Relaxed surfaces of Sc13S32Ti6Rb (P2/m)

Miller indices refer to the conventional cell with roughly a = 6.3 Å, b = 7.2 Å, c = 26.1 Å, beta = 99.2°. A slab's termination, or an adsorbate's site, needn't be the most stable one. Unless it was free, the lattice is the bulk crystal's, which may come from another functional.

A (11-2) slab (3 Rb, 96 S, 39 Sc and 18 Ti atoms), relaxed in r2SCAN+rVV10 with the first 52 atoms held:
156
Lattice="9.501 0 0 3.9808 26.7038 0 0 0 28.9631" pbc="T T F"
S 6.08 19.472 12.524
S 11.4 16.56 12.563
Sc 4.008 17.959 12.564
S 10.102 22.647 12.593
Sc 12.126 24.175 12.679
S 4.705 2.13 12.754
Sc 6.744 3.643 12.827
S 4.665 25.688 12.753
S 8.768 5.171 12.913
Sc 5.361 9.859 12.942
S 7.471 11.258 12.944
S 3.29 8.346 12.983
S 8.076 16.84 13.641
Ti 10.075 18.176 13.671
S 12.071 19.722 13.828
Sc 8.685 24.433 13.789
Sc 3.299 3.925 13.937
S 9.518 8.669 13.932
S 6.587 23.044 13.885
S 10.722 25.996 13.89
S 1.198 2.541 14.033
S 5.342 5.488 14.029
Ti 1.904 10.181 14.051
S 3.959 11.563 14.18
S 8.802 20.034 14.835
S 4.621 17.123 14.873
Sc 6.666 18.614 14.87
Sc 10.763 21.637 14.903
S 12.839 23.213 14.917
Sc 5.388 1.114 15.04
Rb 2.628 14.466 15.04
Ti 5.321 24.719 14.968
S 7.314 26.236 15.002
S 7.444 2.696 15.079
Ti 9.437 4.213 15.113
S 1.919 5.719 15.164
Sc 3.995 7.295 15.177
S 5.955 8.897 15.245
Sc 8.092 10.318 15.211
S 10.137 11.809 15.207
S 10.799 17.369 15.901
Ti 3.353 18.751 16.029
S 4.059 26.391 16.047
S 5.24 20.263 16.148
S 9.415 23.444 16.051
Sc 11.459 25.006 16.144
S 4.036 2.935 16.19
S 8.171 5.888 16.196
Sc 6.072 4.499 16.291
S 2.686 9.209 16.252
Ti 4.683 10.755 16.41
S 6.682 12.092 16.439
S 5.956 15.72 7.772
S 10.118 17.975 7.801
S 4.806 21.592 8.031
S 8.723 24.423 8.066
S 8.889 1.086 8.169
S 3.322 3.894 8.216
S 1.981 9.807 8.191
Sc 8.043 16.95 8.213
Sc 6.67 23.182 8.261
Sc 1.274 2.657 8.403
S 7.412 7.32 8.402
Sc 9.389 8.835 8.601
S 5.237 24.882 9.245
S 2.915 15.602 9.315
S 10.704 21.904 9.264
Sc 12.768 23.128 9.32
S 5.31 1.395 9.402
S 9.352 4.374 9.379
Ti 4.749 16.815 9.397
S 6.734 18.646 9.352
Sc 7.368 2.625 9.471
S 4.297 7.441 9.556
S 8.025 10.478 9.722
Ti 6.043 8.738 9.807
Ti 9.446 23.615 10.048
Sc 10.841 17.417 10.057
Ti 4.048 3.086 10.196
Rb 6.536 13.4 10.186
S 3.501 18.83 10.18
Sc 5.377 20.533 10.28
S 7.447 22.124 10.312
Sc 2.742 9.18 10.392
S 8.712 15.971 10.358
S 11.466 25.086 10.372
Sc 13.438 26.698 10.393
S 2.037 1.597 10.459
S 6.069 4.555 10.542
Sc 8.064 6.155 10.548
S 4.814 10.618 10.591
S 10.052 7.788 10.733
S 5.519 16.199 11.524
Ti 7.555 17.716 11.482
S 4.049 22.332 11.531
S 8.18 25.26 11.497
S 2.789 4.747 11.645
S 9.442 19.14 11.591
Sc 6.12 23.939 11.577
S 8.168 1.822 11.668
Sc 0.731 3.421 11.723
Ti 8.854 9.706 11.836
S 6.86 8.021 11.878
S 10.861 10.975 11.902
Sc 9.394 19.006 17.017
S 11.442 20.597 17.125
S 7.243 17.679 17.161
S 5.922 23.756 17.16
Sc 8.025 25.199 17.192
S 0.538 3.26 17.308
Sc 2.649 4.69 17.331
S 6.034 0.136 17.365
Sc 10.783 10.927 17.368
S 4.624 6.338 17.522
S 8.63 9.464 17.513
S 3.338 12.4 17.548
S 3.914 18.009 18.316
Ti 5.886 19.293 18.318
S 7.981 20.812 18.352
Sc 4.576 25.53 18.479
Sc 8.684 5.037 18.626
S 5.346 9.823 18.619
S 11.959 24.196 18.605
S 2.702 0.327 18.666
Ti 7.164 11.317 18.688
S 9.379 12.647 18.723
S 6.571 3.705 18.752
S 1.281 6.552 18.807
S 10.158 18.048 19.286
Sc 6.511 22.702 19.289
S 8.74 24.092 19.35
Sc 1.159 2.214 19.408
Sc 12 19.897 19.413
Ti 10.817 26.038 19.406
S 3.365 3.619 19.514
Ti 5.411 5.533 19.561
Sc 9.21 8.414 19.557
Rb 7.829 15.619 19.574
S 4.701 21.062 19.564
S 8.743 0.627 19.66
S 1.926 9.814 19.658
Sc 3.942 11.6 19.782
S 7.33 6.817 19.865
S 6.068 12.815 19.983
Ti 8.776 19.6 20.173
Ti 10.148 11.501 20.527
S 6.804 18.612 20.624
Sc 7.563 25.754 20.585
Sc 2.159 5.283 20.73
S 5.509 24.426 20.737
S 9.636 3.915 20.877
S 8.24 10.271 20.959
S 10.375 20.865 21.102
S 5.722 0.035 21.254
S 4.291 6.278 21.395
S 2.322 12.601 21.483
